Relaxed structures from a DFT study of the gas-phase ligand exchange Ni(CH2CHCH2)Cp + AlH3 → NiH(CH2CHCH2) + AlH2Cp

They can include metastable forms and fragments. Learned potentials proposed many of the starting structures.

The products' complex (1 Al, 8 C, 13 H and 1 Ni atoms, singlet), relaxed in ωB97X-D3(BJ):
23
pbc="F F F"
Ni 0.309 1.099 1.051
C 0.428 1.148 3.05
H 1.296 0.779 3.601
H -0.526 0.66 3.288
C 0.438 2.451 2.516
H 1.374 3.022 2.541
C -0.556 2.825 1.591
H -0.446 3.748 1.017
H -1.585 2.464 1.715
C -1.107 -0.933 -2.205
H -1.763 -0.119 -2.518
C -1.097 -1.539 -0.903
H -1.767 -1.303 -0.075
C -0.105 -2.573 -0.928
H 0.151 -3.221 -0.089
C 0.427 -2.635 -2.237
H 1.239 -3.289 -2.558
C -0.181 -1.635 -3.016
H 0.074 -1.382 -4.046
Al 0.6 -0.337 -0.797
H 1.972 -0.201 -1.548
H -0.066 1.297 -0.432
H 0.892 -0.327 0.984

An intermediate (1 Al, 8 C, 13 H and 1 Ni atoms, singlet), relaxed in ωB97X-D3(BJ):
23
pbc="F F F"
Ni 0.572 0.408 -0.303
C 0.481 1.695 -1.856
H -0.47 2.066 -2.248
H 1.113 1.152 -2.571
C 1.067 2.301 -0.732
H 0.505 3.055 -0.168
C 2.136 1.628 -0.107
H 2.475 1.947 0.881
H 2.873 1.087 -0.714
C -1.521 -0.315 -0.228
H -2.033 0.626 -0.435
C -0.766 -1.084 -1.141
H -0.589 -0.834 -2.189
C -0.507 -2.364 -0.539
H 0.079 -3.164 -0.992
C -1.102 -2.393 0.708
H -1.059 -3.218 1.422
C -1.702 -1.107 0.974
H -2.517 -0.934 1.686
Al -0.114 -0.232 2.051
H 0.401 -1.172 3.228
H 1.127 -0.441 0.866
H -0.448 1.294 2.407

The reactants' complex (1 Al, 8 C, 13 H and 1 Ni atoms, singlet), relaxed in ωB97X-D3(BJ):
23
pbc="F F F"
Ni 0.037 -0.068 0.418
C -1.004 -1.592 1.149
H -0.516 -1.777 2.112
H -1.182 -2.468 0.52
C -1.811 -0.447 0.971
H -2.566 -0.424 0.18
C -1.363 0.755 1.56
H -0.902 0.742 2.554
H -1.818 1.699 1.249
C 1.91 -0.882 -0.009
H 2.168 -1.933 0.121
C 1.402 -0.301 -1.222
H 1.277 -0.819 -2.173
C 1.191 1.084 -0.978
H 0.872 1.83 -1.705
C 1.572 1.347 0.384
H 1.521 2.32 0.872
C 2.086 0.15 0.952
H 2.48 0.032 1.961
Al -1.189 0.185 -2.08
H -1.693 -1.326 -1.953
H -2.102 1.351 -1.48
H -0.371 0.544 -3.402
